Relaxed structures: In0.4375Al0.5625As/In0.3125Al0.5625Ga0.125As on InP(001)

Each layer is strained to the substrate's lattice, and an alloy is one quasirandom cell.

A superlattice of the two layers (Al27As48Ga2In19), relaxed in r2SCAN:
96
Lattice="8.3226 0 0 0 8.3226 0 0 0 34.4838" pbc="T T T"
Al 4.154 4.19 0.778
In 8.317 4.199 0.764
Al 4.154 8.291 0.829
In 8.319 8.286 0.819
As 6.13 4.16 2.247
As 2.182 4.27 2.214
As 6.141 0.001 2.304
As 2.174 8.214 2.272
Al 6.193 2.101 3.643
Al 6.194 6.221 3.634
In 2.128 2.101 3.685
Al 2.126 6.22 3.678
As 8.309 6.14 4.94
As 8.203 2.18 5.051
As 4.174 6.237 5.077
As 4.287 2.082 5.188
Al 4.194 4.191 6.475
Al 8.28 4.195 6.459
Al 4.198 8.29 6.475
In 8.278 8.288 6.468
As 2.084 4.163 7.753
As 2.186 0.001 7.85
As 6.228 4.273 7.876
As 6.126 8.215 7.975
In 2.142 2.111 9.386
In 6.189 2.109 9.384
In 2.139 6.215 9.386
Al 6.194 6.218 9.387
As 8.218 6.226 10.746
As 0.001 2.095 10.861
As 4.281 6.217 10.944
As 4.169 2.099 11.058
Al 4.2 8.289 12.333
In 8.278 8.285 12.338
Al 4.198 4.19 12.378
In 8.276 4.198 12.39
As 2.181 8.211 13.717
As 2.19 4.271 13.775
As 6.118 4.162 13.92
As 6.133 8.322 13.864
In 2.135 2.059 15.195
Al 2.132 6.264 15.192
Al 6.186 6.263 15.243
Al 6.184 2.059 15.25
As 0.02 6.25 16.469
As 8.237 2.077 16.585
As 4.134 6.348 16.643
As 4.246 1.977 16.757
In 0.016 4.201 18.108
In 0.014 8.287 18.115
In 4.146 4.196 18.155
Al 4.15 8.289 18.167
As 6.158 8.207 19.576
As 2.164 0 19.657
As 2.068 4.161 19.743
As 6.256 4.266 19.663
Al 6.234 6.256 21.048
Al 2.091 2.066 21.061
In 6.234 2.057 21.05
Al 2.093 6.257 21.055
As 4.177 6.244 22.421
As 8.311 6.265 22.401
As 0.095 2.071 22.508
As 4.066 2.079 22.528
Ga 0.001 4.196 23.815
Al 4.163 4.19 23.813
Al 0.001 8.3 23.818
Al 4.163 8.295 23.815
As 2.081 8.213 25.124
As 6.23 4.164 25.206
As 2.095 4.267 25.152
As 6.244 8.321 25.181
In 2.097 2.066 26.581
Ga 6.234 2.066 26.581
Al 2.091 6.257 26.578
Al 6.233 6.258 26.576
As 0.01 6.242 27.889
As 4.152 6.339 27.946
As 8.229 2.083 28.006
As 4.261 1.986 28.063
In 0.008 4.199 29.524
In 4.16 4.195 29.472
In 0.007 8.287 29.52
Al 4.166 8.287 29.469
As 6.123 8.207 30.936
As 2.209 -0.001 30.994
As 6.22 4.268 31.043
As 2.111 4.159 31.101
In 6.185 2.049 32.42
Al 2.145 2.055 32.413
Al 2.141 6.265 32.404
Al 6.187 6.267 32.419
As 8.32 6.271 33.648
As 0.105 2.056 33.762
As 4.169 6.256 33.866
As 4.058 2.065 33.975
